Relaxed point defects in La2N3H3 (Fddd)

Each is one defect in a periodic cell, named by the atoms that it adds and removes. Nearby atoms may have rearranged, and its site needn't be the most stable one. Unless it was free, the lattice is the bulk crystal's, which may come from another functional.

One interstitial He atom (H36HeLa24N36), relaxed in r2SCAN with the lattice free:
97
Lattice="-10.5262 0.002 -0.0252 -5.2361 -0.0636 11.4077 10.4965 11.6051 -11.4594" pbc="T T T"
H 1.192 9.986 -9.008
La 3.877 10.67 -8.66
N 6.545 10.313 -8.534
N 1.227 10.905 -8.535
La -1.412 10.625 -8.429
H 6.457 11.202 -8.012
N -1.539 8.46 -6.875
N 4.073 8.88 -6.818
H -0.545 8.631 -6.652
La 6.542 8.563 -6.606
H 3.115 8.663 -6.492
H 0.971 10.206 -5.295
H -3.11 10.581 -4.95
La 4.014 10.649 -4.857
H -4.758 6.671 -4.846
La -1.324 6.691 -4.834
H 2.124 6.696 -4.828
N 1.117 6.592 -4.613
N -3.779 6.896 -4.599
N 6.457 10.382 -4.593
N 1.441 10.799 -4.591
H 3.986 7.997 -3.289
H -1.369 9.331 -3.272
La -3.92 4.805 -3.025
La 1.296 8.696 -3.025
N -6.58 4.554 -2.869
N -1.296 5.132 -2.877
N -1.328 8.379 -2.873
N 3.945 8.954 -2.901
La 1.315 4.842 -2.706
La -3.948 8.659 -2.733
H -1.357 4.187 -2.463
H -6.515 5.483 -2.419
N 1.46 2.718 -1.17
N -4.074 3.078 -1.22
N -3.789 6.569 -1.176
N 1.519 10.436 -1.182
N -4.142 10.771 -1.168
N 1.117 6.956 -1.126
H -3.135 10.642 -0.967
H 0.511 10.592 -1.006
La -6.567 2.827 -0.941
H -4.748 6.807 -0.871
La -1.32 6.83 -0.914
H 2.121 6.843 -0.902
La 3.941 10.524 -0.947
H 0.552 3.022 -0.783
H -3.277 2.683 -0.697
H -6.212 0.541 0.512
H -7.402 4.774 0.769
La -3.958 4.851 0.843
H -0.517 4.853 0.835
La -9.303 0.978 0.873
He -4.098 0.976 0.879
H -5.81 8.626 0.85
H -2.158 8.726 0.865
La 1.272 8.748 0.904
H -2.195 0.817 0.974
N -6.419 4.604 1.045
N -1.18 0.75 1.127
N -6.813 1.109 1.126
N -1.498 5.041 1.1
N -1.172 8.556 1.126
N -6.794 8.824 1.097
H 1.201 6.068 2.36
La -6.643 6.679 2.638
La -1.348 2.905 2.655
N -9.248 2.586 2.792
N -3.938 3.192 2.767
N -3.989 6.428 2.795
N 1.277 6.988 2.825
H -3.942 2.164 2.857
La -6.591 2.829 2.89
La -1.396 6.761 2.978
H -9.269 3.542 3.186
H -4.05 7.397 3.151
N -6.741 0.768 4.536
N -11.744 1.172 4.539
N -1.521 4.646 4.536
N -6.419 4.898 4.514
H -7.417 4.76 4.746
La -9.313 0.926 4.785
H -2.217 1.06 4.804
La -3.985 4.74 4.778
H -0.538 4.859 4.775
H -6.316 1.398 5.236
H -8.395 2.852 6.503
La -11.83 2.964 6.564
H -4.746 2.904 6.675
N -9.383 2.672 6.751
N -3.73 3.036 6.819
H -11.727 0.336 8.016
La -3.874 0.903 8.402
N -6.52 0.625 8.491
N -11.812 1.22 8.547
La -9.147 0.911 8.617
H -6.469 1.529 8.991
